Relaxed structures from a DFT study of these cases:
- Ge on Si's site in Ni2Si (Pnma)
- Ge on Ni's site in Ni2Si (Pnma)

They can include metastable forms and reference structures, such as a clean host or a free molecule. Learned potentials proposed many of the starting structures, and made any amorphous part.

A periodic cell (GeNi128Si63), relaxed in r2SCAN:
192
Lattice="0 0 -14.0234 -9.8574 -7.398 -7.0117 -9.8574 7.398 7.0117" pbc="T T T"
Ni -10.699 -6.471 -17.948
Ni -9.015 -4.623 -17.11
Si -11.287 -4.623 -16.726
Si -6.362 -4.624 -16.73
Ni -12.532 -2.774 -16.082
Ni -7.604 -2.774 -16.084
Ni -10.063 -6.469 -15.467
Ni -14.997 -2.774 -15.468
Ni -10.067 -2.774 -15.468
Ni -5.138 -2.774 -15.471
Si -8.821 -4.622 -14.827
Si -13.755 -0.928 -14.825
Si -8.821 -0.927 -14.827
Si -3.896 -0.925 -14.822
Ni -11.482 -4.621 -14.443
Ni -6.547 -4.623 -14.445
Ni -16.41 -0.926 -14.443
Ni -11.482 -0.927 -14.443
Ni -6.547 -0.926 -14.445
Ni -1.624 -0.923 -14.44
Ni -13.164 -2.774 -13.602
Ni -8.233 -2.774 -13.604
Si -10.903 -6.467 -13.217
Si -15.822 -2.774 -13.221
Si -10.891 -2.774 -13.22
Si -5.959 -2.774 -13.224
Ni -9.646 -4.623 -12.581
Ni -14.578 -0.928 -12.575
Ni -9.646 -0.925 -12.581
Ni -4.718 -0.926 -12.576
Ni -12.111 -4.622 -11.961
Ni -7.182 -4.622 -11.966
Ni -17.043 -0.926 -11.964
Ni -12.111 -0.926 -11.961
Ni -7.182 -0.926 -11.966
Ni -2.256 -0.923 -11.964
Si -13.355 -2.774 -11.318
Si -8.426 -2.774 -11.322
Si -18.284 0.925 -11.32
Si -13.361 0.919 -11.315
Si -8.422 0.924 -11.322
Si -3.498 0.926 -11.319
Ni -10.694 -6.468 -10.933
Ni -15.629 -2.774 -10.938
Ni -10.698 -2.774 -10.936
Ni -5.772 -2.774 -10.941
Ni -15.633 0.923 -10.938
Ni -10.694 0.919 -10.933
Ni -5.772 0.924 -10.938
Ni -9.014 -4.623 -10.1
Ni -13.944 -0.927 -10.096
Ni -9.014 -0.925 -10.1
Ni -4.086 -0.923 -10.098
Ni -13.946 2.773 -10.091
Ni -9.01 2.774 -10.096
Ni -4.088 2.775 -10.097
Si -11.286 -4.622 -9.713
Si -6.362 -4.623 -9.717
Si -16.217 -0.925 -9.717
Si -11.286 -0.926 -9.713
Si -6.362 -0.925 -9.717
Si -1.434 -0.924 -9.723
Si -11.284 2.769 -9.708
Si -6.362 2.774 -9.716
Ni -12.53 -2.774 -9.07
Ni -7.606 -2.774 -9.074
Ni -17.459 0.925 -9.075
Ni -12.53 0.922 -9.07
Ni -7.604 0.923 -9.072
Ni -2.676 0.93 -9.073
Ni -12.53 4.624 -9.066
Ni -7.602 4.624 -9.067
Ni -10.067 -6.472 -8.454
Ni -14.994 -2.774 -8.461
Ni -10.067 -2.774 -8.455
Ni -5.146 -2.774 -8.472
Ni -14.994 0.926 -8.461
Ni -10.067 0.923 -8.454
Ni -5.143 0.931 -8.461
Ni -10.065 4.624 -8.445
Si -8.821 -4.622 -7.814
Si -13.754 -0.925 -7.812
Si -8.821 -0.926 -7.814
Si -3.916 -0.918 -7.813
Si -13.754 2.775 -7.811
Si -8.824 2.773 -7.811
Si -3.898 2.777 -7.814
Si -8.824 6.475 -7.811
Ni -1.647 -0.892 -7.452
Ni -11.481 -4.623 -7.43
Ni -6.547 -4.625 -7.431
Ni -16.397 -0.923 -7.432
Ni -11.481 -0.926 -7.43
Ni -6.547 -0.923 -7.431
Ni -11.481 2.772 -7.428
Ni -6.552 2.776 -7.431
Ni -13.165 -2.774 -6.592
Ni -8.227 -2.774 -6.592
Ni -18.078 0.932 -6.596
Ni -13.165 0.925 -6.592
Ni -8.236 0.924 -6.592
Ni -3.318 0.931 -6.591
Ni -13.165 4.624 -6.59
Ni -8.237 4.624 -6.589
Si -10.891 -6.472 -6.208
Si -15.807 -2.774 -6.21
Si -10.892 -2.774 -6.209
Si -5.95 -2.774 -6.212
Si -15.81 0.926 -6.211
Si -10.891 0.923 -6.208
Si -5.963 0.928 -6.21
Si -10.893 4.624 -6.209
Ni -9.647 -4.622 -5.568
Ni -14.572 -0.924 -5.563
Ni -9.647 -0.927 -5.568
Ni -4.725 -0.914 -5.553
Ni -14.575 2.776 -5.564
Ni -9.649 2.773 -5.565
Ni -4.721 2.778 -5.563
Ni -9.649 6.474 -5.565
Ni -12.11 -4.624 -4.95
Ni -7.186 -4.623 -4.953
Ni -17.033 -0.926 -4.953
Ni -12.11 -0.925 -4.95
Ni -7.186 -0.925 -4.953
Ni -12.113 2.772 -4.952
Ni -7.186 2.776 -4.952
Ni -2.262 -0.907 -4.933
Si -13.352 -2.774 -4.307
Si -8.427 -2.774 -4.31
Si -18.279 0.925 -4.31
Si -13.355 0.924 -4.307
Si -8.426 0.924 -4.309
Si -3.503 0.93 -4.304
Si -13.354 4.624 -4.306
Si -8.429 4.624 -4.306
Ni -15.626 -2.774 -3.923
Ni -10.7 -2.774 -3.925
Ni -5.776 -2.774 -3.926
Ni -15.63 0.926 -3.926
Ni -10.699 0.923 -3.925
Ni -5.776 0.926 -3.926
Ni -10.703 4.624 -3.929
Ni -13.945 -0.926 -3.085
Ni -9.015 -0.925 -3.087
Ni -4.089 -0.924 -3.079
Ni -13.944 2.773 -3.086
Ni -9.016 2.772 -3.087
Ni -4.087 2.776 -3.084
Ni -9.016 6.475 -3.087
Si -16.22 -0.925 -2.704
Si -11.287 -0.926 -2.703
Si -6.362 -0.925 -2.707
Si -1.427 -0.919 -2.696
Si -11.292 2.773 -2.711
Si -6.36 2.775 -2.705
Ni -17.461 0.926 -2.06
Ni -12.534 0.919 -2.061
Ni -7.601 0.925 -2.063
Ni -2.673 0.927 -2.059
Ni -12.535 4.624 -2.058
Ni -7.6 4.624 -2.062
Ni -10.057 4.624 -1.473
Ni -15 0.919 -1.449
Ni -10.063 0.92 -1.443
Ni -5.136 0.924 -1.45
Si -13.774 2.768 -0.801
Si -8.812 2.771 -0.805
Si -3.897 2.774 -0.801
Si -8.812 6.476 -0.805
Ni -11.504 2.741 -0.441
Ni -6.54 2.773 -0.42
Ni -18.093 0.926 0.42
Ni -13.175 0.919 0.421
Ni -8.22 0.917 0.416
Ni -3.307 0.925 0.42
Ni -13.234 4.624 0.415
Ni -8.216 4.624 0.421
Si -15.82 0.921 0.801
Si -10.903 0.918 0.807
Si -5.952 0.923 0.801
Ge -10.9 4.624 0.797
Ni -9.627 2.734 1.446
Ni -4.715 2.773 1.449
Ni -9.627 6.513 1.446
Ni -14.582 2.763 1.459
Ni -12.12 2.757 2.079
Ni -7.176 2.775 2.059
Si -13.359 4.624 2.712
Si -8.417 4.624 2.708
Ni -10.692 4.624 3.123
Ni -9.01 6.474 3.928

A periodic cell (GeNi127Si64), relaxed in r2SCAN:
192
Lattice="0 0 -14.0234 -9.8574 -7.398 -7.0117 -9.8574 7.398 7.0117" pbc="T T T"
Ni -10.699 -6.465 -17.961
Ni -9.017 -4.617 -17.106
Si -11.289 -4.621 -16.734
Si -6.333 -4.62 -16.716
Ni -12.532 -2.774 -16.09
Ni -7.591 -2.774 -16.089
Ni -10.062 -6.465 -15.483
Ni -14.996 -2.774 -15.477
Ni -10.063 -2.774 -15.474
Ni -5.115 -2.774 -15.459
Si -8.818 -4.621 -14.826
Si -13.757 -0.928 -14.83
Si -8.818 -0.928 -14.826
Si -3.847 -0.919 -14.823
Ni -11.481 -4.619 -14.451
Ni -1.523 -0.981 -14.476
Ni -11.481 -0.93 -14.451
Ni -6.55 -4.618 -14.441
Ni -16.382 -0.918 -14.436
Ni -6.55 -0.93 -14.441
Ni -13.168 -2.774 -13.609
Ni -8.224 -2.774 -13.608
Si -10.883 -6.464 -13.244
Si -15.813 -2.774 -13.221
Si -10.894 -2.774 -13.229
Si -5.949 -2.774 -13.222
Ni -9.645 -4.614 -12.586
Ni -14.578 -0.928 -12.575
Ni -9.645 -0.934 -12.586
Ni -4.712 -0.921 -12.584
Ni -12.118 -4.605 -11.968
Ni -7.175 -4.619 -11.965
Ni -17.041 -0.914 -11.966
Ni -12.118 -0.943 -11.968
Ni -7.175 -0.929 -11.965
Ni -2.246 -0.913 -11.982
Si -13.377 -2.774 -11.323
Si -8.416 -2.774 -11.327
Si -18.28 0.932 -11.302
Si -13.354 0.908 -11.323
Si -8.418 0.916 -11.318
Si -3.504 0.928 -11.32
Ni -10.693 -6.428 -10.964
Ni -10.693 0.88 -10.964
Ni -15.656 -2.774 -10.938
Ni -10.688 -2.774 -10.946
Ni -5.755 -2.774 -10.94
Ni -15.623 0.928 -10.929
Ni -5.779 0.926 -10.935
Ni -9.004 -4.614 -10.103
Ni -13.963 -0.935 -10.097
Ni -9.004 -0.934 -10.103
Ni -4.073 -0.926 -10.104
Ni -13.905 2.77 -10.103
Ni -9.057 2.758 -10.076
Ni -4.097 2.775 -10.099
Si -11.419 2.673 -9.826
Si -11.275 -4.604 -9.712
Si -6.348 -4.619 -9.714
Si -16.231 -0.92 -9.713
Si -11.275 -0.944 -9.712
Si -6.348 -0.93 -9.714
Si -1.438 -0.908 -9.724
Si -6.371 2.774 -9.711
Ni -12.538 -2.774 -9.077
Ni -7.596 -2.774 -9.071
Ni -17.455 0.936 -9.065
Ni -12.541 0.87 -9.053
Ni -7.599 0.914 -9.072
Ni -2.674 0.934 -9.075
Ni -12.487 4.624 -9.064
Ni -7.637 4.624 -9.061
Ge -10.079 4.624 -8.67
Ni -10.067 -6.457 -8.465
Ni -15.004 -2.774 -8.458
Ni -10.069 -2.774 -8.456
Ni -5.132 -2.774 -8.459
Ni -10.067 0.908 -8.465
Ni -5.135 0.919 -8.464
Ni -14.993 0.939 -8.445
Si -8.818 -4.613 -7.821
Si -13.768 -0.929 -7.807
Si -8.818 -0.935 -7.821
Si -3.892 -0.923 -7.814
Si -8.768 2.674 -7.754
Si -13.704 2.769 -7.812
Si -3.9 2.777 -7.818
Si -8.768 6.574 -7.754
Ni -1.612 -0.917 -7.451
Ni -11.38 2.83 -7.464
Ni -11.486 -4.62 -7.429
Ni -6.538 -4.613 -7.427
Ni -16.408 -0.921 -7.427
Ni -11.486 -0.929 -7.429
Ni -6.538 -0.935 -7.427
Ni -6.525 2.768 -7.424
Ni -13.171 -2.774 -6.59
Ni -8.232 -2.774 -6.589
Ni -18.099 0.925 -6.59
Ni -13.163 0.917 -6.586
Ni -8.198 0.865 -6.562
Ni -3.31 0.933 -6.598
Ni -13.157 4.624 -6.6
Ni -8.227 4.624 -6.603
Si -10.893 -6.476 -6.222
Si -15.83 -2.774 -6.207
Si -10.897 -2.774 -6.21
Si -5.96 -2.774 -6.197
Si -15.822 0.928 -6.207
Si -10.893 0.928 -6.222
Si -5.934 0.915 -6.205
Si -10.929 4.624 -6.066
Ni -9.652 -4.617 -5.564
Ni -14.59 -0.932 -5.558
Ni -9.652 -0.932 -5.564
Ni -4.716 -0.93 -5.563
Ni -14.569 2.771 -5.573
Ni -9.637 2.772 -5.57
Ni -4.72 2.778 -5.563
Ni -9.637 6.475 -5.57
Ni -12.122 -4.617 -4.952
Ni -12.122 -0.931 -4.952
Ni -2.269 -0.903 -5.017
Ni -12.103 2.763 -4.97
Ni -7.184 2.764 -4.954
Ni -7.174 -4.61 -4.932
Ni -17.055 -0.924 -4.944
Ni -7.174 -0.938 -4.932
Si -13.375 -2.774 -4.306
Si -8.432 -2.774 -4.307
Si -18.276 0.933 -4.307
Si -13.361 0.922 -4.308
Si -8.422 0.918 -4.291
Si -3.496 0.941 -4.312
Si -13.334 4.624 -4.308
Si -8.422 4.624 -4.314
Ni -15.655 -2.774 -3.919
Ni -10.702 -2.774 -3.929
Ni -5.741 -2.774 -3.913
Ni -15.637 0.923 -3.923
Ni -10.699 0.917 -3.938
Ni -5.766 0.922 -3.917
Ni -10.699 4.624 -3.856
Ni -13.954 -0.925 -3.087
Ni -9.017 -0.931 -3.083
Ni -4.048 -0.921 -3.091
Ni -13.93 2.776 -3.092
Ni -9.009 2.772 -3.084
Ni -4.106 2.784 -3.086
Ni -9.009 6.476 -3.084
Si -1.562 -0.824 -2.814
Si -16.229 -0.925 -2.7
Si -11.289 -0.928 -2.711
Si -6.333 -0.929 -2.693
Si -11.295 2.758 -2.712
Si -6.374 2.769 -2.702
Ni -17.457 0.936 -2.06
Ni -12.531 0.916 -2.063
Ni -7.597 0.914 -2.053
Ni -7.604 4.624 -2.052
Ni -2.683 0.979 -2.041
Ni -12.527 4.624 -2.047
Ni -14.992 0.931 -1.452
Ni -10.062 0.917 -1.46
Ni -5.135 0.91 -1.434
Ni -10.055 4.624 -1.44
Si -13.75 2.772 -0.802
Si -8.826 2.769 -0.8
Si -3.91 2.778 -0.795
Si -8.826 6.479 -0.8
Ni -11.469 2.766 -0.439
Ni -6.551 2.77 -0.416
Ni -13.167 0.917 0.413
Ni -8.241 0.925 0.422
Ni -3.306 0.933 0.426
Ni -18.056 0.985 0.45
Ni -13.163 4.624 0.413
Ni -8.242 4.624 0.415
Si -15.791 0.935 0.806
Si -10.883 0.916 0.78
Si -5.964 0.922 0.805
Si -10.882 4.624 0.765
Ni -14.574 2.779 1.449
Ni -9.657 2.777 1.454
Ni -4.733 2.782 1.453
Ni -9.657 6.471 1.454
Ni -12.127 2.753 1.995
Ni -7.198 2.774 2.068
Si -13.333 4.624 2.692
Si -8.445 4.624 2.687
Ni -10.759 4.624 3.072
Ni -9.057 6.49 3.948

A periodic cell (GeNi127Si64), relaxed in r2SCAN:
192
Lattice="0 0 -14.0234 -9.8574 -7.398 -7.0117 -9.8574 7.398 7.0117" pbc="T T T"
Ni -10.701 -6.469 -17.949
Ni -9.014 -4.623 -17.112
Si -11.287 -4.622 -16.725
Si -6.362 -4.635 -16.724
Ni -12.527 -2.774 -16.083
Ni -7.607 -2.774 -16.074
Ni -10.062 -6.462 -15.475
Ni -14.989 -2.774 -15.461
Ni -10.066 -2.774 -15.467
Ni -5.123 -2.774 -15.487
Si -8.818 -4.618 -14.827
Si -13.749 -0.927 -14.826
Si -8.818 -0.93 -14.827
Si -3.894 -0.923 -14.825
Ni -11.477 -4.623 -14.441
Ni -6.543 -4.615 -14.442
Ni -16.42 -0.924 -14.446
Ni -11.477 -0.925 -14.441
Ni -6.543 -0.933 -14.442
Ni -1.617 -0.926 -14.408
Ni -13.159 -2.774 -13.605
Ni -8.232 -2.774 -13.599
Si -10.886 -6.469 -13.217
Si -15.837 -2.774 -13.225
Si -10.89 -2.774 -13.223
Si -5.956 -2.774 -13.223
Ni -9.647 -4.621 -12.575
Ni -14.583 -0.932 -12.587
Ni -9.647 -0.927 -12.575
Ni -4.715 -0.934 -12.574
Ni -12.117 -4.616 -11.964
Ni -7.181 -4.63 -11.961
Ni -17.043 -0.923 -11.967
Ni -12.117 -0.933 -11.964
Ni -7.181 -0.919 -11.961
Ni -2.257 -0.923 -11.963
Si -13.367 -2.774 -11.327
Si -8.412 -2.774 -11.318
Si -18.287 0.926 -11.325
Si -13.334 0.925 -11.32
Si -8.46 0.919 -11.322
Si -3.49 0.924 -11.313
Ni -10.727 -6.46 -10.932
Ni -15.64 -2.774 -10.941
Ni -10.687 -2.774 -10.943
Ni -5.77 -2.774 -10.936
Ni -15.616 0.92 -10.939
Ni -10.727 0.912 -10.932
Ni -5.755 0.915 -10.934
Ni -9.007 -4.619 -10.095
Ni -13.963 -0.937 -10.107
Ni -9.007 -0.929 -10.095
Ni -4.08 -0.927 -10.095
Ni -13.928 2.763 -10.098
Ni -9.046 2.808 -10.123
Ni -4.076 2.773 -10.097
Si -11.272 -4.601 -9.709
Si -6.357 -4.625 -9.713
Si -16.226 -0.923 -9.718
Si -11.272 -0.948 -9.709
Si -6.357 -0.924 -9.713
Si -1.431 -0.92 -9.727
Si -6.346 2.768 -9.711
Si -11.372 2.645 -9.628
Ni -12.508 4.624 -9.153
Ni -12.54 -2.774 -9.077
Ni -7.593 -2.774 -9.067
Ni -17.46 0.926 -9.074
Ni -7.605 0.931 -9.085
Ni -2.67 0.925 -9.064
Ni -12.563 0.834 -9.042
Ni -7.589 4.624 -9.039
Ni -15.005 -2.774 -8.457
Ni -10.063 -2.774 -8.453
Ni -5.127 -2.774 -8.456
Ni -15.004 0.932 -8.457
Ni -5.138 0.929 -8.454
Ni -10.084 4.624 -8.501
Ni -10.073 -6.464 -8.449
Ni -10.073 0.916 -8.449
Si -8.814 -4.621 -7.814
Si -13.774 -0.931 -7.807
Si -8.814 -0.928 -7.814
Si -3.898 -0.92 -7.811
Si -13.752 2.772 -7.813
Si -8.836 2.774 -7.825
Si -3.892 2.777 -7.815
Si -8.836 6.473 -7.825
Ni -11.491 -4.608 -7.425
Ni -6.54 -4.623 -7.43
Ni -16.409 -0.924 -7.43
Ni -11.491 -0.94 -7.425
Ni -6.54 -0.926 -7.43
Ni -1.624 -0.894 -7.44
Ni -11.474 2.775 -7.397
Ni -6.562 2.773 -7.434
Ni -13.172 -2.774 -6.591
Ni -8.224 -2.774 -6.592
Ni -18.089 0.937 -6.597
Ni -13.176 0.923 -6.582
Ni -8.243 0.926 -6.602
Ni -3.306 0.933 -6.588
Ni -13.152 4.624 -6.607
Ni -8.26 4.624 -6.595
Si -10.895 -6.459 -6.205
Si -15.833 -2.774 -6.208
Si -10.899 -2.774 -6.203
Si -5.948 -2.774 -6.211
Si -15.809 0.93 -6.211
Si -10.895 0.911 -6.205
Si -5.971 0.93 -6.209
Si -10.872 4.624 -6.206
Ni -9.648 -4.616 -5.57
Ni -14.578 -0.935 -5.559
Ni -9.648 -0.933 -5.57
Ni -4.716 -0.912 -5.566
Ni -14.572 2.783 -5.563
Ni -9.647 2.765 -5.562
Ni -4.725 2.781 -5.575
Ni -9.647 6.482 -5.562
Ni -7.189 -4.642 -4.96
Ni -17.032 -0.857 -4.957
Ni -7.189 -0.907 -4.96
Ni -12.114 2.773 -4.951
Ni -7.186 2.773 -4.955
Ni -12.111 -4.626 -4.95
Ni -2.233 -1.001 -4.907
Ni -12.111 -0.923 -4.95
Si -13.339 -2.774 -4.307
Si -8.419 -2.774 -4.309
Si -18.317 0.931 -4.311
Si -13.348 0.926 -4.301
Si -8.429 0.923 -4.314
Si -3.477 0.924 -4.309
Si -13.353 4.624 -4.311
Si -8.426 4.624 -4.307
Ni -15.621 -2.774 -3.914
Ni -10.696 -2.774 -3.923
Ni -5.861 -2.774 -3.916
Ni -15.613 0.934 -3.922
Ni -10.701 0.921 -3.925
Ni -5.759 0.929 -3.927
Ni -10.708 4.624 -3.94
Ni -13.933 -0.923 -3.085
Ni -9.014 -0.925 -3.088
Ni -4.07 -0.913 -3.087
Ni -13.937 2.777 -3.083
Ni -9.011 2.769 -3.094
Ni -4.105 2.786 -3.095
Ni -9.011 6.478 -3.094
Si -16.203 -0.919 -2.7
Si -11.287 -0.927 -2.701
Si -6.362 -0.913 -2.701
Si -11.288 2.77 -2.716
Si -6.368 2.773 -2.706
Si -1.515 -0.795 -2.616
Ni -17.463 0.918 -2.074
Ni -12.527 0.925 -2.052
Ni -7.603 0.924 -2.062
Ni -12.52 4.624 -2.055
Ni -7.599 4.624 -2.061
Ni -2.706 1.015 -2.03
Ni -10.062 0.914 -1.452
Ni -10.046 4.624 -1.53
Ni -14.995 0.921 -1.442
Ni -5.146 0.917 -1.446
Si -13.756 2.769 -0.799
Si -8.824 2.765 -0.812
Si -3.917 2.781 -0.795
Si -8.824 6.483 -0.812
Ni -11.481 2.743 -0.428
Ni -6.552 2.774 -0.418
Ni -18.1 0.924 0.41
Ni -13.163 0.917 0.423
Ni -8.231 0.912 0.414
Ni -3.319 0.927 0.43
Ni -13.146 4.624 0.414
Ni -8.265 4.624 0.407
Si -10.839 4.624 0.61
Si -15.828 0.919 0.803
Si -10.886 0.921 0.806
Si -5.952 0.919 0.8
Ni -14.573 2.762 1.446
Ni -9.659 2.781 1.432
Ni -9.659 6.467 1.432
Ni -4.721 2.785 1.452
Ni -7.175 2.707 2.055
Ni -12.09 2.85 2.105
Si -13.519 4.624 2.656
Si -8.136 4.624 2.712
Ge -10.609 4.624 3.091
Ni -9.046 6.44 3.9
